Relaxed structures from a DFT study of the aqueous cleavage of the Si-H bond of Si(OH)F2-H by HF; 3 further explicit waters

They can include metastable forms and fragments. Learned potentials proposed many of the starting structures.

The reactants' complex (3 F, 9 H, 4 O and 1 Si atoms, singlet), relaxed in B3LYP-D4 in a continuum of water:
17
pbc="F F F"
O -0.918 -0.553 0.772
Si -2.028 -0.927 1.864
F -2.197 -2.521 2
F -1.578 -0.469 3.339
H -3.32 -0.328 1.548
F 2.861 0.183 -1.001
O 1.523 -1.346 0.791
O 1.415 1.8 -2.024
O -1.089 1.329 -1.265
H 2.24 0.891 -1.433
H -1.618 0.948 -1.983
H 0.049 -0.888 0.782
H 0.465 1.638 -1.746
H -1.078 0.643 -0.56
H 1.632 2.698 -1.727
H 1.605 -2.272 0.512
H 2.036 -0.826 0.131

The products' complex (3 F, 9 H, 4 O and 1 Si atoms, singlet), relaxed in B3LYP-D4 in a continuum of water:
17
pbc="F F F"
O 0.793 -0.87 -1.345
Si -0.87 -0.659 -1.377
F -0.745 0.659 -2.448
F -1.038 -1.957 -0.316
H 1.172 2.707 -0.186
F -1.788 -1.445 -2.482
O -0.504 0.209 2.092
O 1.66 -0.724 1.273
O -1.605 0.329 -0.212
H 1.283 -0.249 -1.904
H 1.017 1.995 0.03
H 0.451 -0.185 1.823
H -0.95 -0.434 2.673
H 1.48 -0.812 0.302
H 2.39 -0.087 1.349
H -1.708 1.255 -0.481
H -1.037 0.267 1.21

An intermediate (3 F, 9 H, 4 O and 1 Si atoms, singlet), relaxed in B3LYP-D4 in a continuum of water:
17
pbc="F F F"
O -1.382 0.783 0.791
Si -0.048 1.821 0.824
F 0.161 1.545 -0.871
F 1.392 1.051 1.101
H -0.077 3.271 0.569
F -0.238 2.087 2.501
O 1.358 -1.815 0.889
O -0.93 -1.552 -0.261
O -0.391 -0.531 -2.54
H -1.834 0.702 1.646
H -0.726 -1.281 -1.233
H 2.059 -2.192 0.333
H 1.594 -0.874 1
H -0.02 -1.76 0.168
H -1.211 -0.675 0.174
H 0.396 -0.882 -2.985
H -0.101 0.303 -2.107

An intermediate (3 F, 9 H, 4 O and 1 Si atoms, singlet), relaxed in B3LYP-D4 in a continuum of water:
17
pbc="F F F"
O -0.052 0.522 -0.734
Si -0.098 1.573 -2.102
F -1.386 2.375 -1.343
F 1.2 0.678 -2.73
H -0.904 1.333 -3.31
F 0.837 2.915 -1.999
O 0.252 -1.53 2.345
O -1.373 0.506 1.417
O 1.534 -1.332 -0.098
H 0.636 -0.24 -0.584
H 1.148 -1.536 0.789
H -0.166 -2.378 2.571
H 0.792 -1.304 3.12
H -2.293 0.212 1.323
H -0.897 -0.24 1.855
H 1.439 -2.145 -0.619
H -0.669 0.591 0.098
